Relaxed structures: amorphous Ge27Sb20S28Se25

A learned potential made each cell by melting and quenching, and DFT then relaxed it at 0 K.

A cell of the glass, with its volume free (27 Ge, 28 S, 20 Sb and 25 Se atoms), relaxed in r2SCAN+rVV10:
100
Lattice="14.126 0 0 0 14.126 0 0 0 14.126" pbc="T T T"
Se 9.356 13.048 0.309
Se 6.832 10.089 0.357
Se 13.89 4.862 0.671
Sb 5.089 7.152 0.655
S 5.502 4.723 0.83
Ge 12.516 6.734 0.87
Se 10.234 9.327 0.964
S 2.051 13.641 1.001
S 12.559 0.696 1.165
Ge 0.606 1.208 1.226
Sb 8.941 2.514 1.181
Ge 2.676 9.702 1.305
Ge 12.336 10.269 1.512
Ge 8.695 11.07 1.459
Se 2.673 7.316 1.665
S 8.575 6.506 1.764
Ge 5.035 10.35 1.931
Ge 7.42 4.578 2.082
S 13.511 8.393 2.077
Ge 10.644 5.82 2.286
S 10.799 3.584 2.384
Se 4.542 1.865 2.55
Se 5.079 12.599 2.673
S 0.747 2.451 3.042
Ge 2.708 12.76 2.96
Sb 2.847 3.775 3.054
Se 12.148 12.048 3.054
Se 8.45 1.011 3.232
Se 1.775 10.617 3.36
S 8.313 11.502 3.591
Se 5.553 8.842 3.769
Se 6.945 4.467 4.418
Ge 13.585 5.903 4.38
S 11.229 6.103 4.464
Ge 10.367 11.709 4.644
Ge 3.911 1.256 4.747
S 2.209 13.89 4.813
Sb 8.937 2.845 4.998
Sb 10.937 9.181 5.322
Ge 2.134 7.331 5.382
S 3.208 3.254 5.461
S 12.514 0.773 5.648
Sb 8.34 7.967 5.581
Sb 4.8 10.486 5.588
Ge 10.297 13.995 5.843
Se 5.56 0.058 5.937
S 13.996 7.668 6.057
Se 13.834 4.107 6.225
S 13.961 11.136 6.541
Ge 7.018 1.828 6.598
Ge 7.009 9.805 7.004
Se 3.199 8.97 7.131
S 8.07 11.832 7.213
Sb 0.946 5.987 7.58
S 5.8 3.342 7.736
Sb 11.459 4.266 7.682
Sb 1.958 11.35 7.735
Ge 12.778 0.507 7.812
S 11.028 9.35 7.783
Sb 8.759 6.42 7.983
Ge 12.433 10.997 8.156
Se 11.034 13.026 8.212
Sb 2.309 1.442 8.302
Se 8.146 0.804 8.542
Sb 5.929 6.601 8.559
S 0.536 13.874 8.782
S 12.367 2.314 9.097
Sb 6.849 12.534 9.206
Se 12.082 5.922 9.364
Sb 6.481 9.25 9.549
Ge 6.806 2.522 9.664
S 1.293 3.139 9.737
Se 3.724 0.19 10.091
Sb 9.197 8.392 10.096
Ge 1.063 10.343 10.091
S 8.397 3.985 10.263
Sb 3.337 4.395 10.283
S 1.141 8.125 10.283
S 13.016 10.934 10.273
Ge 10.561 1.652 10.762
S 8.613 11.994 10.882
Ge 4.712 2.175 11.015
Sb 6.557 5.463 11.183
Se 12.018 13.967 11.677
Se 2.178 11.484 11.833
S 7.962 1.235 12.119
Se 8.283 7.063 12.17
Ge 13.416 4.907 12.271
Se 4.152 7.288 12.362
Ge 0.866 7.683 12.54
Se 11.245 3.268 12.637
Ge 7.855 13.168 12.61
Se 12.315 7.282 12.66
Sb 2.449 5.231 12.846
S 5.64 13.056 12.933
Ge 12.684 1.447 13.193
S 0.775 2.006 13.233
Sb 5.792 1.36 13.385
Ge 1.096 10.077 13.477
S 13.385 11.325 13.981

A cell of the glass, with its volume free (27 Ge, 28 S, 20 Sb and 25 Se atoms), relaxed in r2SCAN+rVV10:
100
Lattice="13.9368 0 0 0 13.9368 0 0 0 13.9368" pbc="T T T"
Se 13.665 6.9 0.105
Sb 10.064 10.18 0.066
S 9.391 1.613 0.158
S 2.746 4.672 0.246
Sb 4.325 11.207 0.299
Ge 13.068 2.851 0.382
S 1.901 11.256 0.667
Ge 5.246 6.643 1.015
S 13.012 13.382 1.073
Se 11.446 4.594 1.2
Ge 1.291 13.33 1.194
Sb 9.07 7.776 1.544
Se 3.253 8.112 1.467
Ge 2.911 2.788 1.626
Se 7.74 13.081 1.841
Ge 10.012 2.863 1.882
Se 6.622 8.511 1.992
Sb 5.13 13.413 2.342
Sb 6.208 3.091 2.435
Sb 1.318 6.726 2.484
Se 0.672 3.242 2.649
S 8.39 4.159 2.807
Se 13.15 8.435 2.892
S 5.075 5.251 3.108
S 2.188 13.495 3.218
Sb 12.386 13.68 3.476
Se 10.67 1.69 3.796
Se 10.756 10.842 4.045
Sb 0.787 1.268 4.367
Ge 3.54 9.251 4.416
Sb 7.313 11.021 4.42
S 5.069 12.057 4.438
Se 11.093 5.46 4.763
Sb 6.808 6.165 4.825
Se 6.164 2.154 4.93
S 2.55 7.101 4.944
Ge 12.716 9.684 4.861
Ge 3.537 2.18 5.007
Ge 9.741 7.56 5.126
Se 0.279 11.387 5.512
S 8.241 12.922 5.746
Ge 5.397 8.25 5.838
Ge 10.231 12.046 6.089
S 3.576 4.285 6.204
Ge 5.895 4.152 6.418
Ge 2.253 10.181 6.383
Se 13.548 3.107 6.47
S 7.105 9.626 6.475
S 11.691 8.509 6.581
Se 11.736 13.791 6.652
Ge 10.172 4.923 6.838
Ge 13.488 5.604 6.809
Se 9.029 2.892 6.881
S 3.737 0.981 6.971
S 8.785 6.639 7.175
Ge 2.446 7.134 7.263
Sb 1.529 0.011 7.439
S 1.088 8.798 7.727
Sb 10.276 10.094 7.946
Se 4.67 7.392 7.999
Ge 2.968 11.793 8.089
S 5.158 12.265 8.107
Ge 2.635 3.425 8.219
S 1.384 5.563 8.474
Sb 10.257 1.252 8.565
Ge 12.486 2.814 8.57
S 11.739 5.059 8.555
Ge 6.765 3.954 8.861
S 6.64 1.609 9.118
Se 12.265 11.331 9.054
S 4.416 4.408 9.617
S 8.075 12.212 9.83
Se 2.065 11.319 10.238
Ge 5.859 11.813 10.182
S 13.861 2.599 10.298
Sb 1.165 0.192 10.396
S 3.652 0.731 10.435
Se 13.024 7.689 10.381
Sb 9.543 7.244 10.576
S 5.595 9.638 10.624
S 9.457 3.065 10.792
Ge 12.192 9.858 10.883
Ge 7.649 1.739 11.088
Se 2.695 7.67 11.493
S 9.982 9.754 11.539
Se 10.998 13.788 11.511
Sb 3.833 3.063 11.581
Se 7.299 6.864 11.694
Ge 8.639 13.422 11.689
Ge 3.632 9.929 11.759
Ge 0.538 8.252 12.207
S 10.726 6.122 12.346
Sb 5.033 13.359 12.253
Ge 10.998 2.174 12.469
Se 6.205 2.952 12.644
Se 13.597 10.466 12.671
Sb 0.629 4.712 12.867
Sb 8.645 5.568 13.559
Sb 7.639 11.762 13.581
Se 2.188 1.107 13.772

A cell of the glass, with its volume free (27 Ge, 28 S, 20 Sb and 25 Se atoms), relaxed in r2SCAN+rVV10:
100
Lattice="14.0096 0 0 0 14.0096 0 0 0 14.0096" pbc="T T T"
S 7.588 13.772 0.002
Sb 0.422 13.495 0.157
Ge 4.701 6.191 0.52
S 3.217 1.483 0.904
S 8.348 6.833 0.92
Ge 5.973 12.49 0.902
Se 13.965 3.263 1.097
Se 12.834 9.901 1.179
S 11.209 5.117 1.294
S 2.889 5.049 1.411
S 10.46 12.797 1.42
Se 8.279 2.953 1.647
Ge 12.628 12.214 1.673
Sb 5.536 3.135 1.919
Ge 4.341 13.929 2.075
Ge 1.282 1.104 2.213
Ge 9.152 5.14 2.165
Sb 9.456 10.746 2.379
Se 6.848 11.069 2.609
Se 5.469 7.127 2.913
Se 2.532 12.801 3.093
Sb 1.457 7.338 3.213
S 5.753 1.11 3.33
Ge 8.933 1.128 3.411
Se 11.387 1.765 3.428
Sb 3.746 9.094 3.371
Se 13.278 12.378 3.996
S 12.051 7.037 4.101
Sb 5.132 4.878 4.357
Se 8.665 5.328 4.415
Sb 1.04 2.568 4.569
Sb 9.315 7.914 4.732
Ge 9.691 12.148 4.723
Ge 11.535 13.867 4.763
Sb 2.302 5.212 5.008
Sb 13.914 8.959 5.075
Se 3.207 1.724 5.562
Se 8.36 2.305 5.586
Ge 2.349 13.389 5.717
S 7.801 12.615 5.933
S 10.365 10.36 6.011
Se 7.1 8.64 6.093
Ge 11.926 6.341 6.157
Sb 4.083 9.81 6.247
Se 4.582 12.386 6.163
S 12.235 4.172 6.276
S 1.653 10.29 6.438
Se 12.25 0.507 6.988
Ge 6.712 6.303 7.03
S 10.082 7.22 7.014
Ge 8.169 0.541 7.108
Se 13.933 7.29 7.211
Ge 8.488 10.597 7.537
Sb 12.724 11.303 7.62
Se 4.323 6.489 7.73
S 5.3 2.883 8.023
Ge 10.303 14.005 8.349
S 9.547 3.497 8.504
Se 1.493 3.932 8.493
Ge 11.777 3.9 8.466
Ge 6.323 1.006 8.791
S 2.604 0.527 8.972
Sb 12.987 8.835 9.144
Se 10.584 11.753 9.123
Ge 3.368 2.614 9.156
S 0.374 12.259 9.22
Sb 1.536 10.13 9.329
Sb 13.7 2.234 9.437
Ge 7.69 6.751 9.384
S 11.619 5.792 9.723
S 5.041 9.622 9.69
Sb 4.514 13.263 9.746
Ge 4.586 7.408 9.875
S 8.727 8.735 9.94
Ge 9.459 5.138 10.045
Se 10.675 1.171 10.393
Se 2.379 6.861 10.647
S 7.461 12.004 10.638
S 7.262 1.582 10.769
Ge 6.956 9.774 10.876
S 6.177 6.438 11.1
S 3.773 3.004 11.324
Se 13.221 3.403 11.722
Sb 5.175 1.104 11.988
Se 1.209 10.27 12.202
S 12.668 12.419 12.196
Ge 10.772 13.625 12.204
Se 9.155 4.313 12.254
Ge 8.624 12.397 12.55
Ge 1.89 8.032 12.653
Ge 12.627 10.034 12.668
S 5.055 11.3 13.286
Ge 13.105 1.729 13.443
Sb 1.538 4.532 13.392
Sb 10.254 6.352 13.395
Sb 6.472 9.285 13.445
Se 0.091 6.764 13.505
Se 9.02 10.236 13.465
S 10.901 1.317 13.691
S 3.642 8.272 13.994

A cell of the glass, with its volume free (27 Ge, 28 S, 20 Sb and 25 Se atoms), relaxed in r2SCAN+rVV10:
100
Lattice="14.0975 0 0 0 14.0975 0 0 0 14.0975" pbc="T T T"
S 7.806 1.421 0.322
Se 5.565 4.439 0.428
S 4.318 0.43 0.613
Ge 6.417 13.807 0.606
Se 13.434 1.214 0.745
Se 1.061 7.708 1.02
Sb 7.005 7.233 1.225
Sb 0.208 5.308 1.334
S 11.83 9.552 1.403
Ge 11.707 13.823 1.517
Se 8.075 9.645 1.636
S 4.29 10.845 1.711
Sb 10.633 6.812 1.873
Sb 13.955 10.67 2.154
Se 9.575 4.464 2.34
S 4.756 7.36 2.252
S 2.313 2.549 2.515
Ge 6.328 10.963 2.526
S 10.213 0.977 2.574
S 1.671 13.11 2.626
S 7.072 13.089 2.627
Ge 0.641 0.989 2.745
Sb 4.531 1.476 2.898
S 12.418 12.447 3.106
Ge 7.527 6.681 3.945
Sb 12.755 6.971 4.03
S 12.68 3.708 4.209
Ge 3.221 13.571 4.249
Ge 5.429 7.848 4.36
Ge 9.899 10.158 4.428
Ge 10.457 4.042 4.495
Ge 5.789 10.221 4.746
Sb 10.66 0.201 4.878
Se 12.406 9.533 4.88
Sb 13.292 1.51 5.088
S 9.186 7.835 5.132
Se 1.93 9.754 5.103
S 7.372 4.904 5.311
Ge 3.685 11.35 5.35
Ge 2.186 3.01 5.61
Se 9.421 2.3 5.725
S 4.548 2.872 5.715
S 2.026 0.568 5.815
Se 4.084 6.66 5.933
Sb 10.838 6.187 6.048
S 5.976 13.838 6.308
S 9.386 11.069 6.576
Ge 7.305 10.282 6.668
S 0.243 7.175 7.153
Se 0.221 12.352 7.18
Sb 6.07 5.657 7.252
Ge 4.854 1.416 7.412
Sb 12.453 8.689 7.462
Sb 2.101 8.868 7.576
Se 3.612 11.692 7.738
Ge 5.967 12.056 7.748
Ge 7.143 8.114 7.888
Sb 12.947 2.093 8.114
Se 1.806 3.406 8.084
Se 11.22 0.115 8.17
Ge 7.992 0.644 8.446
Ge 0.576 0.096 8.693
S 9.287 8.141 8.704
Ge 2.742 1.316 8.812
S 6.333 2.25 8.859
Sb 0.101 10.496 8.951
S 9.363 4.472 9.182
S 5.785 8.632 9.608
S 6.941 12.688 9.658
Sb 2.239 6.21 10.096
Ge 9.742 6.485 10.143
S 12 6.492 10.238
Ge 11.282 0.062 10.675
Se 8.728 1.083 10.854
S 12.067 2.378 10.94
Ge 9.941 3.104 10.892
Se 3.552 12.485 10.885
Se 14.044 13.426 10.863
Se 4.415 5.276 11.032
Se 3.032 2.005 11.116
Sb 7.526 9.233 11.259
Ge 5.581 13.808 11.337
S 2.026 8.302 11.413
S 0.538 4.975 11.487
Se 11.387 9.588 11.809
Se 8.371 6.869 12.001
Sb 13.122 7.522 12.23
Sb 2.07 14.036 12.334
Sb 6.786 2.885 12.723
Se 9.237 3.955 12.981
Se 5.716 8.571 13.035
Se 6.617 12.123 13.074
Ge 3.742 5.536 13.317
Sb 1.628 3.818 13.387
Ge 4.294 10.619 13.473
Ge 2.974 8.047 13.559
Ge 11.983 10.849 13.671
Se 10.549 12.743 13.843
S 0.041 11.438 13.893
Se 12.061 5.63 14.029

A cell of the glass, with its volume free (27 Ge, 28 S, 20 Sb and 25 Se atoms), relaxed in r2SCAN+rVV10:
100
Lattice="14.0056 0 0 0 14.0056 0 0 0 14.0056" pbc="T T T"
S 13.771 6.947 0.122
Sb 5.157 4.244 0.315
Ge 11.596 13.331 0.276
Ge 13.685 4.761 0.589
S 3.35 5.837 0.733
Se 3.194 2.237 0.946
Ge 0.513 11.395 0.886
Sb 13.365 1.083 1.338
Ge 4.606 9.683 1.257
S 11.252 9.826 1.258
Se 4.579 12.214 1.284
Ge 1.975 4.266 1.566
S 8.873 4.549 1.553
Ge 2.122 9.577 1.705
Sb 7.244 1.3 2.014
Sb 9.177 11.04 2.029
Ge 0.617 7.598 2.149
Se 10.216 13.363 2.239
Se 0.69 13.194 2.474
Ge 4.674 1.692 2.913
Se 7.363 7.785 2.9
Se 12.677 4.587 2.989
Sb 6.444 12.708 3.006
Ge 8.926 5.993 3.276
Sb 12.717 8.934 3.559
Sb 1.071 5.377 3.836
Ge 11.329 6.575 3.794
S 2.36 10.536 3.775
S 4.458 3.573 4.191
S 1.321 2.107 4.642
Se 3.945 7.131 4.656
Se 12.084 0.79 4.768
Sb 4.166 13.609 4.76
Ge 6.082 8.196 4.912
S 10.415 11.27 4.861
Se 7.943 4.661 4.952
S 5.948 10.409 5.037
Ge 2.334 8.862 5.179
S 8.682 0.803 5.381
Ge 3.367 2.146 5.618
Se 0.217 7.872 5.582
Se 0.025 11.806 5.648
S 11.274 6.123 6.007
Ge 10.513 1.872 6.214
Ge 9.905 4.326 6.278
Ge 11.771 12.625 6.299
Ge 0.007 1.264 6.392
Sb 9.876 9.458 6.396
Sb 6.85 1.719 6.754
S 13.197 3.516 6.922
S 6.87 7.821 6.971
Se 5.593 13.514 7.147
Se 1.812 5.617 7.258
Se 2.862 9.724 7.324
Sb 6.034 10.192 7.512
Ge 3.019 3.571 7.699
S 11.941 9.837 7.676
Ge 1.107 11.447 7.719
Se 8.456 11.4 7.687
S 2.262 13.363 7.756
Sb 3.825 6.842 8.422
Se 9.154 4.537 8.51
Sb 10.529 0.559 8.565
S 4.877 4.506 8.58
Ge 13.697 3.289 9.027
Ge 0.401 7.213 9.15
Sb 8.253 2.177 9.258
S 1.836 2.533 9.374
S 9.592 7.746 9.355
S 0.224 10.864 9.64
Ge 11.149 9.276 9.682
Se 12.273 1.716 10.132
Ge 8.369 11.155 10.11
Se 3.775 11.308 10.147
Sb 2.808 13.882 10.063
Se 13.706 5.165 10.439
S 2.453 7.323 10.466
S 6.906 9.624 10.697
Se 7.446 13.287 10.663
S 10.471 11.07 10.84
Sb 10.916 6.253 10.976
S 12.615 8.207 10.989
Sb 6.34 5.445 11.165
Sb 0.178 13.503 11.374
Sb 2.106 9.971 11.637
S 4.659 3.886 11.928
Se 8.461 4.074 12.017
Ge 5.565 11.136 12.094
S 10.294 0.45 12.746
Sb 0.626 1.985 12.934
S 4.292 9.26 12.904
Ge 8.304 13.485 12.953
Se 1.956 12.348 13.112
Se 12.344 3.408 13.171
Se 10.252 7.345 13.308
Se 6.442 6.717 13.549
Ge 12.379 11.007 13.582
S 6.671 0.841 13.653
Ge 8.635 5.74 13.696
S 8.318 11.374 13.664

A cell of the glass, with its volume free (27 Ge, 28 S, 20 Sb and 25 Se atoms), relaxed in r2SCAN+rVV10:
100
Lattice="13.9649 0 0 0 13.9649 0 0 0 13.9649" pbc="T T T"
Ge 1.121 10.854 0.254
Ge 9.635 10.735 0.566
Se 8.904 3.382 0.845
Se 5.323 7.937 0.764
Ge 6.06 11.038 0.898
Se 0.954 13.28 1.029
Ge 5.201 5.62 1.236
Sb 8.073 0.135 1.287
Sb 3.708 2.503 1.596
Se 9.304 8.237 1.763
S 3.204 4.925 1.864
Se 0.576 7.307 2.029
Sb 13.284 9.623 1.964
S 8.013 11.793 2.233
Se 12.797 3.912 2.343
S 3.998 11.036 2.263
S 10.822 0.962 2.415
Ge 7.047 7.718 2.355
Se 5.99 2.289 2.935
S 6.744 5.566 2.875
Sb 11.864 12.745 3.128
Sb 2.481 13.674 3.174
S 1.978 2.154 3.289
Ge 13.296 6.037 3.552
Ge 11.243 2.642 3.853
S 11.315 6.825 4.059
Se 6.916 9.266 4.132
S 9.432 3.818 4.224
Ge 4.636 10.048 4.151
Sb 0.824 10.432 4.296
S 3.289 8.302 4.531
Ge 11.129 9.746 4.798
Sb 0.144 13.18 4.821
S 7.784 0.695 5.332
Sb 5.392 1.347 5.286
S 0.39 5.477 5.439
Se 10.745 12.223 5.35
Ge 4.754 6.76 5.532
Sb 2.918 4.651 5.616
Ge 10.525 5.294 5.597
Se 12.435 2.035 5.744
Se 4.724 11.847 5.716
S 13.222 9.398 5.828
S 5.586 3.673 6.271
Se 8.642 6.625 6.292
Se 2.077 1.727 6.842
Ge 10.166 8.481 6.884
Ge 12.514 4.27 6.958
Ge 1.529 7.837 7.128
S 6.105 8.728 7.339
Sb 6.809 11.135 7.292
Ge 8.105 1.12 7.485
S 3.34 6.264 7.537
S 8.885 3.278 7.838
Sb 1.724 13.266 7.819
S 11.689 7.168 7.95
S 2.78 9.781 8.178
S 9.509 13.576 8.266
Se 5.993 0.81 8.531
Ge 5.707 3.214 8.511
Se 12.562 11.3 8.454
S 9.083 9.582 8.656
Ge 11.045 3.109 8.907
Ge 4.811 9.309 9.04
Ge 2.438 2.19 9.145
Sb 13.148 13.673 9.256
Ge 7.604 4.526 9.444
S 5.646 11.361 9.485
S 3.906 3.699 9.746
Ge 10.065 6.563 9.658
S 2.988 0.137 9.824
Se 0.322 3.091 9.751
Sb 0.266 7.827 9.855
Sb 10.577 0.743 10.202
Sb 10.747 10.636 10.184
Sb 1.365 10.443 10.279
Se 11.275 4.625 10.768
Ge 11.667 8.148 10.785
Se 4.717 7.904 10.875
Se 7.787 2.768 11.213
Sb 2.025 6.269 11.592
Ge 0.077 13.485 11.799
Sb 7.876 12.606 11.897
Ge 0.411 2.888 12.15
Sb 3.362 9.839 12.387
S 8.352 6.448 12.528
Se 13.215 11.345 12.53
Se 8.055 10.154 12.646
S 2.401 2.081 12.714
Se 12.651 1.375 12.758
Ge 2.396 13.717 12.779
Ge 7.763 4.311 12.982
Se 0.219 5.019 13.168
Se 11.621 8.441 13.207
S 5.556 4.294 13.431
S 2.219 7.929 13.399
S 9.66 13.429 13.417
Se 5.942 13.385 13.649
Ge 10.121 6.739 13.923
Sb 11.26 4.231 13.962
